Relaxed structures: Cs2PbS2O8

In Cs2PbS2O8, every Pb atom was replaced by Ca, Sr or Sn. Each began in the structure of Cs2PbS2O8, and the atoms and the lattice relaxed within its symmetry.

Cs2PbS2O8 (R-3m), relaxed in PBEsol (our DFT code):
{"group": "R-3m", "cell": {"a": 5.682, "c": 23.063}, "sites": [["Cs", "6c", 0, 0, 0.2037], ["O", "6c", 0, 0, 0.3279], ["O", "18h", 0.0468, 0.5234, 0.2523], ["Pb", "3a", 0, 0, 0], ["S", "6c", 0, 0, 0.3918]]}

Cs2PbS2O8 (R-3m), relaxed in LDA (VASP):
{"group": "R-3m", "cell": {"a": 5.577, "c": 22.314}, "sites": [["Cs", "6c", 0, 0, 0.2005], ["O", "6c", 0, 0, 0.327], ["O", "18h", 0.0433, 0.5217, 0.2509], ["Pb", "3a", 0, 0, 0], ["S", "6c", 0, 0, 0.3927]]}

Cs2CaS2O8 (R-3m), unstable to distortion according to a learned potential, relaxed in PBEsol (our DFT code) (doubtful: two programs disagree under PBEsol):
{"group": "R-3m", "cell": {"a": 5.533, "c": 23.333}, "sites": [["Ca", "3a", 0, 0, 0], ["Cs", "6c", 0, 0, 0.2045], ["O", "6c", 0, 0, 0.3234], ["O", "18h", 0.0385, 0.5193, 0.2585], ["S", "6c", 0, 0, 0.3864]]}

Cs2CaS2O8 (R-3m), unstable to distortion according to a learned potential, relaxed in LDA (VASP):
{"group": "R-3m", "cell": {"a": 5.442, "c": 22.449}, "sites": [["Ca", "3a", 0, 0, 0], ["Cs", "6c", 0, 0, 0.2006], ["O", "6c", 0, 0, 0.3223], ["O", "18h", 0.0354, 0.5177, 0.2569], ["S", "6c", 0, 0, 0.3874]]}

Cs2SrS2O8 (R-3m), relaxed in PBEsol (our DFT code):
{"group": "R-3m", "cell": {"a": 5.638, "c": 23.203}, "sites": [["Cs", "6c", 0, 0, 0.2038], ["O", "6c", 0, 0, 0.3277], ["O", "18h", 0.0445, 0.5223, 0.2534], ["S", "6c", 0, 0, 0.3914], ["Sr", "3a", 0, 0, 0]]}

Cs2SrS2O8 (R-3m), relaxed in LDA (VASP):
{"group": "R-3m", "cell": {"a": 5.548, "c": 22.406}, "sites": [["Cs", "6c", 0, 0, 0.2005], ["O", "6c", 0, 0, 0.327], ["O", "18h", 0.0418, 0.5209, 0.2515], ["S", "6c", 0, 0, 0.3926], ["Sr", "3a", 0, 0, 0]]}

Cs2SnS2O8 (R-3m), unstable to distortion according to a learned potential, relaxed in PBEsol (our DFT code) (doubtful: two programs disagree under PBEsol):
{"group": "R-3m", "cell": {"a": 5.646, "c": 23.103}, "sites": [["Cs", "6c", 0, 0, 0.2038], ["O", "6c", 0, 0, 0.3266], ["O", "18h", 0.0448, 0.5224, 0.2539], ["S", "6c", 0, 0, 0.3902], ["Sn", "3a", 0, 0, 0]]}

Cs2SnS2O8 (R-3m), unstable to distortion according to a learned potential, relaxed in LDA (VASP):
{"group": "R-3m", "cell": {"a": 5.551, "c": 22.315}, "sites": [["Cs", "6c", 0, 0, 0.2005], ["O", "6c", 0, 0, 0.3258], ["O", "18h", 0.0417, 0.5208, 0.2522], ["S", "6c", 0, 0, 0.3913], ["Sn", "3a", 0, 0, 0]]}
